Relaxed structures: R-3m RbLaS2(10-14) on Fd-3m Si(110)

3 cells of RbLaS2(10-14) on 6 of Si(110), with [20-2-1] along [1-1-1]; the film is strained by +3.6% and +3.2% in the plane and −1.3% along its normal. The learned potential PET-MAD placed the film on the substrate, for up to three pairs of terminations. DFT then relaxed up to 6 Å on each side of the interface, with the rest of the substrate held and the rest of the film rigid, and the same atoms of each slab alone.

The interface (12 H, 18 La, 18 Rb, 36 S and 144 Si atoms), relaxed in r2SCAN+rVV10:
228
Lattice="7.6806 5.431 0 -7.6806 10.862 0 0 0 53.76" pbc="T T F"
H 0.008 2.223 6.568
H -1.909 4.58 6.568
H 1.932 4.58 6.568
H 5.772 4.58 6.568
H -3.832 7.654 6.568
H 0.008 7.654 6.568
H 3.848 7.654 6.568
H -5.749 10.012 6.568
H -1.909 10.011 6.568
H 1.932 10.011 6.568
H -3.832 13.085 6.568
H 0.008 13.085 6.568
Si 0.008 1.355 7.785
Si -1.913 5.451 7.784
Si 1.927 5.451 7.784
Si 5.768 5.451 7.784
Si -3.832 6.786 7.785
Si 0.008 6.786 7.785
Si 3.849 6.786 7.785
Si -5.753 10.882 7.784
Si -1.913 10.882 7.784
Si 1.928 10.882 7.784
Si -3.832 12.217 7.785
Si 0.008 12.217 7.785
Si 0.006 2.723 9.685
Si 3.846 2.723 9.685
Si -1.913 4.077 9.683
Si 1.927 4.077 9.683
Si 5.767 4.077 9.683
Si -3.834 8.154 9.685
Si 0.006 8.154 9.685
Si 3.846 8.154 9.685
Si -5.754 9.508 9.683
Si -1.914 9.508 9.683
Si 1.927 9.508 9.683
Si 0.006 13.585 9.685
Si 0.004 1.359 11.597
Si -1.918 5.435 11.598
Si 1.922 5.435 11.598
Si 5.763 5.435 11.598
Si -3.836 6.79 11.597
Si 0.004 6.79 11.597
Si 3.844 6.79 11.597
Si -5.758 10.866 11.598
Si -1.918 10.866 11.598
Si 1.922 10.866 11.598
Si -3.836 12.221 11.597
Si 0.004 12.221 11.597
Si 0 2.716 13.512
Si 3.84 2.716 13.512
Si -1.92 4.073 13.512
Si 1.92 4.073 13.512
Si 5.76 4.073 13.512
Si -3.84 8.147 13.512
Si 0 8.146 13.512
Si 3.84 8.146 13.512
Si -5.76 9.504 13.512
Si -1.92 9.504 13.512
Si 1.92 9.504 13.512
Si 0 13.578 13.512
Si 0 1.358 15.432
Si -1.92 5.431 15.432
Si 1.92 5.431 15.432
Si 5.76 5.431 15.432
Si -3.84 6.789 15.432
Si 0 6.789 15.432
Si 3.84 6.789 15.432
Si -5.76 10.862 15.432
Si -1.92 10.862 15.432
Si 1.92 10.862 15.432
Si -3.84 12.22 15.432
Si 0 12.22 15.432
Si 0 2.716 17.352
Si 3.84 2.715 17.352
Si -1.92 4.073 17.352
Si 1.92 4.073 17.352
Si 5.76 4.073 17.352
Si -3.84 8.147 17.352
Si 0 8.146 17.352
Si 3.84 8.146 17.352
Si -5.76 9.504 17.352
Si -1.92 9.504 17.352
Si 1.92 9.504 17.352
Si 0 13.578 17.352
Si 0 1.358 19.272
Si -1.92 5.431 19.272
Si 1.92 5.431 19.272
Si 5.76 5.431 19.272
Si -3.84 6.789 19.272
Si 0 6.789 19.272
Si 3.84 6.789 19.272
Si -5.76 10.862 19.272
Si -1.92 10.862 19.272
Si 1.92 10.862 19.272
Si -3.84 12.22 19.272
Si 0 12.22 19.272
Si 0 2.716 21.192
Si 3.84 2.715 21.192
Si -1.92 4.073 21.192
Si 1.92 4.073 21.192
Si 5.76 4.073 21.192
Si -3.84 8.147 21.192
Si 0 8.146 21.192
Si 3.84 8.146 21.192
Si -5.76 9.504 21.192
Si -1.92 9.504 21.192
Si 1.92 9.504 21.192
Si 0 13.578 21.192
Si 0 1.358 23.112
Si -1.92 5.431 23.112
Si 1.92 5.431 23.112
Si 5.76 5.431 23.112
Si -3.84 6.789 23.112
Si 0 6.789 23.112
Si 3.84 6.789 23.112
Si -5.76 10.862 23.112
Si -1.92 10.862 23.112
Si 1.92 10.862 23.112
Si -3.84 12.22 23.112
Si 0 12.22 23.112
Si -0.036 2.745 25.016
Si 3.836 2.737 25.015
Si -3.821 8.138 25.023
Si 3.819 8.158 25.048
Si -5.76 9.462 24.972
Si 1.911 9.53 25.05
Si 0.005 13.549 25.031
Si -1.907 14.917 25.016
Si -1.945 4.11 25.06
Si 1.896 4.086 25.081
Si 0.017 8.14 25.077
Si -1.901 9.5 25.052
Si -3.853 12.166 26.842
Si 0.04 1.269 26.865
Si -5.736 10.8 26.858
Si 5.752 5.409 26.978
Si -1.926 5.518 26.954
Si 3.81 6.683 26.956
Si -3.851 6.88 27.002
Si -1.907 10.889 26.963
Si 1.942 10.914 26.953
Si -0.002 12.258 26.995
Si 1.847 5.406 27.08
Si -0.021 6.856 27.09
Si 3.784 8.547 28.277
Si -1.895 14.398 28.346
Si -0.049 2.909 28.479
Si 2.075 3.863 28.947
Si -1.946 4.181 28.906
Si -4.002 8.178 28.94
Si -2.084 9.592 28.924
Si 1.902 9.632 28.918
Si -5.765 9.771 28.917
Si -3.82 13.219 28.927
Si 0.165 13.609 28.915
Si -0.06 8.311 28.991
S -2.243 10.739 30.839
S -0.017 7.449 31.033
S 2.385 4.409 31.053
La -5.32 11.758 31.359
Rb 3.629 7.526 31.539
La -0.472 4.582 31.605
Rb 1.079 11.366 31.607
La -2.921 8.075 31.737
Rb -1.393 14.838 31.698
S -0.44 1.702 31.784
S -3.219 5.275 32.046
S -5.639 9.024 32.066
S -5.317 11.955 34.4
S -0.279 4.636 34.489
Rb 0.689 8.07 34.63
S -2.809 8.249 34.62
La -0.553 1.691 34.718
Rb 3.207 4.44 34.66
Rb -1.84 11.638 34.686
La -3.196 5.285 34.812
La -5.678 9.005 34.809
S 4.214 7.749 34.91
S -0.931 15.067 34.932
S 1.603 11.441 34.952
S -0.725 1.614 37.645
S -3.286 5.235 37.645
S -5.846 8.856 37.645
Rb 0.224 5.005 37.827
La 4.067 7.716 37.827
Rb -2.337 8.625 37.827
La 1.506 11.337 37.827
Rb -4.897 12.246 37.827
La -1.054 14.958 37.827
S 3.738 4.771 38.009
S 1.178 8.392 38.009
S -1.382 12.012 38.009
S 3.957 7.641 40.72
S 1.396 11.261 40.72
S -1.164 14.882 40.72
Rb -0.215 1.979 40.903
La 3.628 4.691 40.902
Rb -2.775 5.6 40.903
La 1.068 8.311 40.902
Rb -5.335 9.221 40.903
La -1.492 11.932 40.902
S 0.74 5.366 41.085
S -1.821 8.987 41.085
S -4.381 12.608 41.085
S 3.538 4.63 43.813
S 0.978 8.25 43.813
S -1.582 11.871 43.813
La 0.672 5.318 43.991
Rb 4.461 7.999 43.958
La -1.888 8.938 43.991
Rb 1.901 11.62 43.958
La -4.448 12.559 43.991
Rb -0.659 15.241 43.958
S 0.313 2.35 44.081
S -2.247 5.97 44.081
S -4.807 9.591 44.081
La 0.11 2.205 46.837
S 0.472 5.175 46.833
La -2.451 5.825 46.837
S -2.088 8.796 46.833
La -5.011 9.446 46.837
S -4.648 12.417 46.833
Rb 4.038 4.982 47.12
S 5.055 8.412 47.135
Rb 1.477 8.602 47.12
S 2.495 12.033 47.135
Rb -1.083 12.223 47.12
S -0.065 15.654 47.135

The strained slab of R-3m RbLaS2(10-14) alone (18 La, 18 Rb and 36 S atoms), relaxed in r2SCAN+rVV10:
72
Lattice="7.6806 5.431 0 -7.6806 10.862 0 0 0 28.8" pbc="T T F"
S 2.495 4.069 6.627
Rb 3.511 7.504 6.613
S -0.064 7.689 6.627
Rb 0.958 11.131 6.615
S -2.625 11.31 6.628
Rb -1.605 14.745 6.612
S -0.608 1.873 6.909
La -0.259 4.837 6.902
S -3.169 5.495 6.91
La -2.819 8.459 6.903
S -5.729 9.115 6.909
La -5.38 12.079 6.903
S -0.462 4.693 9.669
S -3.022 8.315 9.67
S -5.582 11.935 9.67
La -0.81 1.732 9.77
Rb 3.078 4.483 9.812
La -3.369 5.353 9.77
Rb 0.521 8.102 9.811
La -5.929 8.974 9.771
Rb -2.042 11.723 9.812
S 4.009 7.855 9.948
S 1.449 11.476 9.948
S -1.111 15.096 9.948
S -0.877 1.685 12.682
S -3.437 5.306 12.682
S -5.997 8.926 12.682
Rb 0.072 5.075 12.864
La 3.915 7.787 12.864
Rb -2.488 8.696 12.864
La 1.355 11.407 12.864
Rb -5.048 12.316 12.864
La -1.205 15.028 12.864
S 3.586 4.842 13.046
S 1.026 8.462 13.046
S -1.534 12.083 13.046
S 3.805 7.711 15.758
S 1.245 11.332 15.758
S -1.315 14.952 15.758
Rb -0.366 2.05 15.94
La 3.477 4.761 15.939
Rb -2.927 5.67 15.94
La 0.916 8.382 15.939
Rb -5.487 9.291 15.94
La -1.644 12.003 15.939
S 0.588 5.437 16.122
S -1.972 9.057 16.122
S -4.533 12.678 16.122
S 3.387 4.7 18.85
S 0.826 8.321 18.85
S -1.734 11.941 18.85
La 0.52 5.388 19.028
Rb 4.31 8.07 18.995
La -2.04 9.009 19.028
Rb 1.75 11.691 18.995
La -4.6 12.63 19.028
Rb -0.811 15.311 18.995
S 0.162 2.42 19.118
S -2.399 6.041 19.118
S -4.959 9.661 19.118
La -0.042 2.275 21.875
S 0.321 5.246 21.87
La -2.602 5.896 21.875
S -2.24 8.866 21.87
La -5.162 9.517 21.875
S -4.8 12.487 21.87
Rb 3.886 5.052 22.157
S 4.903 8.483 22.172
Rb 1.326 8.673 22.157
S 2.343 12.104 22.172
Rb -1.235 12.293 22.157
S -0.217 15.724 22.172
